Relaxed surfaces of Na2TiZnSe4 (I-42m)

Miller indices refer to the conventional cell with roughly a = 7.6 Å, c = 6.1 Å. A slab's termination, or an adsorbate's site, needn't be the most stable one. Unless it was free, the lattice is the bulk crystal's, which may come from another functional.

A (110) slab (12 Na, 24 Se, 6 Ti and 6 Zn atoms), relaxed in r2SCAN+rVV10:
48
Lattice="6.3239 0 0 0 10.7121 0 0 0 30.8882" pbc="T T F"
Na 0.017 2.745 7.941
Na 0.017 7.967 7.941
Se 4.983 0 8.116
Se 1.471 5.356 8.079
Ti 3.055 5.356 9.944
Zn 3.267 0 9.968
Ti 0.055 0 10.096
Se 4.609 3.523 10.094
Zn 6.257 5.356 10.083
Se 4.609 7.189 10.094
Se 1.595 1.835 10.157
Se 1.595 8.877 10.157
Se 4.802 0 11.91
Se 1.621 5.356 11.874
Na 3.16 2.695 12.777
Na 6.321 2.668 12.759
Na 3.16 8.017 12.777
Na 6.321 8.044 12.759
Se 1.641 0 13.594
Se 4.794 5.356 13.564
Se 1.528 3.496 15.431
Zn 3.166 5.356 15.436
Ti 6.317 5.356 15.429
Se 1.528 7.216 15.431
Zn 0.004 0 15.452
Ti 3.155 0 15.459
Se 4.69 1.86 15.457
Se 4.69 8.852 15.457
Se 1.632 0 17.324
Se 4.803 5.356 17.295
Na 3.159 2.688 18.129
Na 6.322 2.661 18.111
Na 3.159 8.024 18.129
Na 6.322 8.051 18.111
Se 4.783 0 19.014
Se 1.64 5.356 18.978
Se 4.757 3.521 20.731
Se 4.757 7.191 20.731
Zn 3.096 0 20.805
Se 1.448 1.833 20.795
Ti 3.216 5.356 20.792
Se 1.448 8.879 20.795
Ti 6.217 0 20.944
Zn 0.105 5.356 20.92
Se 4.633 0 22.809
Se 1.822 5.356 22.772
Na 3.179 2.611 22.947
Na 3.179 8.101 22.947

A (100) slab (6 Na, 12 Se, 3 Ti and 3 Zn atoms), relaxed in r2SCAN+rVV10:
24
Lattice="6.3239 0 0 0 7.5746 0 0 0 25.0303" pbc="T T F"
Se 1.498 1.468 7.331
Se 4.826 6.107 7.331
Ti 0 0 8.52
Zn 3.162 0 8.483
Na 3.162 3.787 8.817
Na 0 3.787 8.979
Se 4.782 1.318 9.853
Se 1.542 6.256 9.853
Se 1.637 2.431 11.236
Se 4.687 5.144 11.236
Na 0 0 12.515
Na 3.162 0 12.515
Zn 0 3.787 12.515
Ti 3.162 3.787 12.515
Se 4.687 2.431 13.794
Se 1.637 5.144 13.794
Se 1.542 1.318 15.177
Se 4.782 6.256 15.177
Na 0 3.787 16.052
Na 3.162 3.787 16.213
Ti 0 0 16.51
Zn 3.162 0 16.548
Se 4.826 1.468 17.699
Se 1.498 6.107 17.699

A (102) slab (16 Na, 32 Se, 8 Ti and 8 Zn atoms), relaxed in r2SCAN+rVV10 with the first 28 atoms held:
64
Lattice="7.5746 0 0 0 16.4162 0 0 0 26.1456" pbc="T T F"
Na 0 3.495 10.884
Zn 3.787 3.495 10.884
Na 0 11.703 10.884
Ti 3.787 11.703 10.884
Se 1.318 6.363 11.343
Se 6.257 14.611 11.441
Se 2.469 13.508 11.787
Se 5.105 5.341 11.884
Ti 0 0 12.343
Na 3.787 0 12.343
Zn 0 8.208 12.343
Na 3.787 8.208 12.343
Se 5.105 11.076 12.802
Se 2.469 2.908 12.9
Se 6.257 1.805 13.246
Se 1.318 10.054 13.343
Na 0 4.713 13.802
Ti 3.787 4.713 13.802
Na 0 12.921 13.802
Zn 3.787 12.921 13.802
Se 1.318 15.789 14.261
Se 6.257 7.621 14.359
Se 2.469 6.518 14.705
Se 5.105 14.767 14.802
Zn 0 1.218 15.261
Na 3.787 1.218 15.261
Ti 0 9.426 15.261
Na 3.787 9.426 15.261
Se 5.419 1.543 6.532
Na 0.546 2.133 7.642
Se 1.155 7.722 7.675
Na 7.223 10.245 8.015
Se 0.57 13.367 8.035
Ti 4.9 3.014 8.249
Se 6.438 4.925 8.351
Zn 2.52 12.257 8.521
Na 5.145 15.651 8.507
Se 2.665 3.858 8.698
Se 4.834 12.598 8.853
Na 3.602 6.618 9.104
Ti 7.49 6.895 9.419
Se 2.275 10.168 9.912
Zn 0.713 14.693 10.012
Se 5.285 1.675 10.161
Se 6.083 8.694 10.304
Se 1.444 0.53 10.427
Se 5.231 4.183 15.719
Se 2.296 12.435 15.842
Se 1.497 3.038 15.985
Zn 4.501 6.436 16.134
Se 6.062 10.961 16.234
Ti 3.703 14.235 16.727
Na 7.39 14.512 17.041
Se 1.047 8.531 17.293
Se 6.452 0.855 17.448
Na 1.357 5.478 17.638
Zn 6.307 8.872 17.624
Se 2.65 16.205 17.795
Ti 1.113 1.699 17.897
Se 4.358 7.762 18.111
Na 3.436 10.884 18.131
Na 4.333 2.58 18.503
Se 4.943 13.407 18.47
Se 1.632 3.17 19.614

A (211) slab (8 Na, 16 Se, 4 Ti and 4 Zn atoms), relaxed in r2SCAN+rVV10 with the first 16 atoms held:
32
Lattice="6.2197 0 0 1.3974 9.768 0 0 0 25.2712" pbc="T T F"
Ti 3.005 4.554 10.396
Na 3.704 9.438 10.396
Se 6.843 4.862 10.598
Se 6.787 9.03 11.102
Se 3.782 2.432 11.233
Se 3.833 6.447 11.637
Na 0.699 1.947 11.889
Zn 1.397 6.831 11.889
Na 5.311 4.224 13.382
Ti 6.01 9.108 13.382
Se 3.628 9.416 13.584
Se 2.174 3.816 14.088
Se 6.787 6.986 14.219
Se 5.44 1.233 14.623
Zn 3.005 1.617 14.875
Na 3.704 6.501 14.875
Se 1.353 7.505 7.548
Na 4.316 7.234 7.582
Se 3.402 0.293 7.745
Na 0.671 4.57 7.738
Se 3.667 4.468 8.017
Se 0.523 1.698 8.556
Ti 6.881 9.447 8.615
Zn 4.381 2.329 8.867
Ti 1.619 3.847 16.443
Se 5.503 4.28 16.548
Se 2.192 1.647 17.241
Zn 6.535 6.334 17.377
Na 5.181 1.393 17.544
Se 2.632 5.668 17.578
Se 5.866 8.424 17.966
Na 2.918 8.537 18.061
